Relaxed structures: Fm-3m TiN(100) on Pnnm OsP2(010)

5 cells of TiN(100) on 3 of OsP2(010), with [011] along [001]; the film is strained by +2.0% and −2.1% in the plane and +0.2% along its normal. The learned potential PET-MAD placed the film on the substrate, for up to three pairs of terminations. DFT then relaxed up to 6 Å on each side of the interface, with the rest of the substrate held and the rest of the film rigid, and the same atoms of each slab alone.

The interface (30 N, 24 Os, 48 P and 30 Ti atoms), relaxed in r2SCAN+rVV10:
132
Lattice="2.9312 0 0 0 15.2639 0 0 0 50.4" pbc="T T F"
P 2.931 4.272 7.659
P 2.931 9.36 7.659
P 2.931 14.448 7.659
Os 1.462 2.612 8.52
Os 1.462 7.7 8.52
Os 1.462 12.788 8.52
P 0 0.875 9.147
P 0 5.963 9.147
P 0 11.05 9.147
P 1.467 3.369 10.609
P 1.467 8.457 10.609
P 1.467 13.545 10.609
Os 0.001 0.004 11.366
Os 0.001 5.092 11.366
Os 0.001 10.18 11.366
P 1.468 1.694 12.101
P 1.468 6.782 12.101
P 1.468 11.87 12.101
P 0 4.26 13.552
P 0 9.348 13.552
P 0 14.436 13.552
Os 1.466 2.544 14.301
Os 1.466 7.632 14.301
Os 1.466 12.72 14.301
P 0 0.828 15.049
P 0 5.916 15.049
P 0 11.004 15.049
P 1.466 3.372 16.5
P 1.466 8.46 16.5
P 1.466 13.548 16.5
Os 0 0 17.248
Os 0 5.088 17.248
Os 0 10.176 17.248
P 1.466 1.716 17.996
P 1.466 6.804 17.996
P 1.466 11.892 17.996
P 0 4.26 19.447
P 0 9.348 19.447
P 0 14.436 19.447
Os 1.466 2.544 20.195
Os 1.466 7.632 20.195
Os 1.466 12.72 20.195
P 0 0.828 20.943
P 0 5.916 20.943
P 0 11.004 20.943
P 1.466 3.372 22.394
P 1.466 8.46 22.394
P 1.466 13.548 22.394
Os 0 0 23.143
Os 0 5.088 23.143
Os 0 10.176 23.143
P 1.466 1.716 23.891
P 1.466 6.804 23.891
P 1.466 11.892 23.891
P 0 4.245 25.343
P 0 14.394 25.316
P 0 9.333 25.355
Os 1.466 2.523 26.091
Os 1.466 7.627 26.105
Os 1.466 12.701 26.067
P 0 0.799 26.801
P 0 5.903 26.85
P 0 10.986 26.869
P 1.466 13.533 28.222
P 1.466 3.372 28.305
P 1.466 8.51 28.328
Os 0 0.004 28.878
Os 0 5.097 28.958
Os 0 10.259 29.016
P 1.466 1.631 29.688
P 1.466 6.783 29.745
P 1.466 11.981 29.777
N 0 14.734 32.1
Ti 1.466 1.054 32.191
N 0 2.579 32.234
N 0 8.64 32.191
Ti 1.466 10.146 32.216
Ti 1.466 13.175 32.172
Ti 1.466 4.096 32.255
N 0 5.603 32.252
Ti 1.466 7.141 32.266
N 0 11.675 32.29
N 1.466 0.998 34.265
Ti 0 2.52 34.308
N 1.466 4.062 34.271
Ti 0 5.598 34.334
N 1.466 7.118 34.324
Ti 0 8.633 34.325
N 1.466 10.16 34.27
Ti 0 11.7 34.307
N 1.466 13.225 34.257
Ti 0 14.743 34.272
Ti 1.466 1.003 36.374
N 0 2.524 36.431
Ti 1.466 4.046 36.394
N 0 5.579 36.442
Ti 1.466 7.109 36.397
N 0 8.638 36.437
Ti 1.466 10.168 36.398
N 0.001 11.689 36.432
Ti 1.466 13.213 36.382
N 0.001 14.737 36.413
N 1.467 1.001 38.505
Ti 2.931 2.528 38.534
N 1.467 4.053 38.505
Ti 2.931 5.581 38.534
N 1.467 7.106 38.505
Ti 2.931 8.634 38.534
N 1.467 10.159 38.505
Ti 2.931 11.687 38.534
N 1.467 13.212 38.505
Ti 2.931 14.739 38.534
Ti 1.466 1 40.615
N 0.002 2.526 40.634
Ti 1.466 4.053 40.615
N 0.002 5.579 40.634
Ti 1.466 7.106 40.615
N 0.002 8.632 40.634
Ti 1.466 10.158 40.615
N 0.002 11.685 40.634
Ti 1.466 13.211 40.615
N 0.002 14.738 40.634
Ti 0.002 2.526 42.615
Ti 0.002 5.579 42.615
Ti 0.002 8.631 42.615
Ti 0.002 11.684 42.615
Ti 0.002 14.737 42.615
N 1.468 1.002 42.797
N 1.468 4.054 42.797
N 1.468 7.107 42.797
N 1.468 10.16 42.797
N 1.468 13.213 42.797

The strained slab of Fm-3m TiN(100) alone (30 N and 30 Ti atoms), relaxed in r2SCAN+rVV10:
60
Lattice="2.9312 0 0 0 15.2639 0 0 0 24" pbc="T T F"
N 0.002 2.425 6.676
N 0.002 5.477 6.676
N 0.002 8.53 6.676
N 0.002 11.583 6.676
N 0.002 14.636 6.676
Ti 1.468 0.898 6.851
Ti 1.468 3.951 6.851
Ti 1.468 7.004 6.851
Ti 1.468 10.056 6.851
Ti 1.468 13.109 6.851
N 1.468 0.898 8.823
N 1.468 3.951 8.823
N 1.468 7.004 8.823
N 1.468 10.057 8.823
N 1.468 13.109 8.823
Ti 0.002 2.425 8.865
Ti 0.002 5.478 8.865
Ti 0.002 8.53 8.865
Ti 0.002 11.583 8.865
Ti 0.002 14.636 8.865
Ti 1.468 0.898 10.911
Ti 1.468 3.951 10.911
Ti 1.468 7.004 10.911
Ti 1.468 10.057 10.911
Ti 1.468 13.11 10.911
N 0.002 2.425 10.973
N 0.002 5.477 10.973
N 0.003 8.53 10.973
N 0.003 11.583 10.973
N 0.003 14.636 10.973
N 1.469 0.898 13.044
N 1.469 3.951 13.044
N 1.469 7.004 13.044
N 1.469 10.056 13.044
N 1.469 13.109 13.044
Ti 0.002 2.426 13.073
Ti 0.002 5.478 13.073
Ti 0.002 8.531 13.073
Ti 0.002 11.584 13.073
Ti 0.002 14.637 13.073
Ti 1.467 0.897 15.153
N 0.003 2.424 15.173
Ti 1.467 3.95 15.153
N 0.003 5.477 15.173
Ti 1.467 7.003 15.153
N 0.003 8.53 15.173
Ti 1.467 10.056 15.153
N 0.003 11.582 15.173
Ti 1.467 13.108 15.153
N 0.003 14.635 15.173
Ti 0.003 2.423 17.154
Ti 0.003 5.476 17.154
Ti 0.003 8.529 17.154
Ti 0.003 11.582 17.154
Ti 0.003 14.634 17.154
N 1.47 0.899 17.335
N 1.47 3.952 17.335
N 1.47 7.005 17.335
N 1.47 10.057 17.335
N 1.47 13.11 17.335
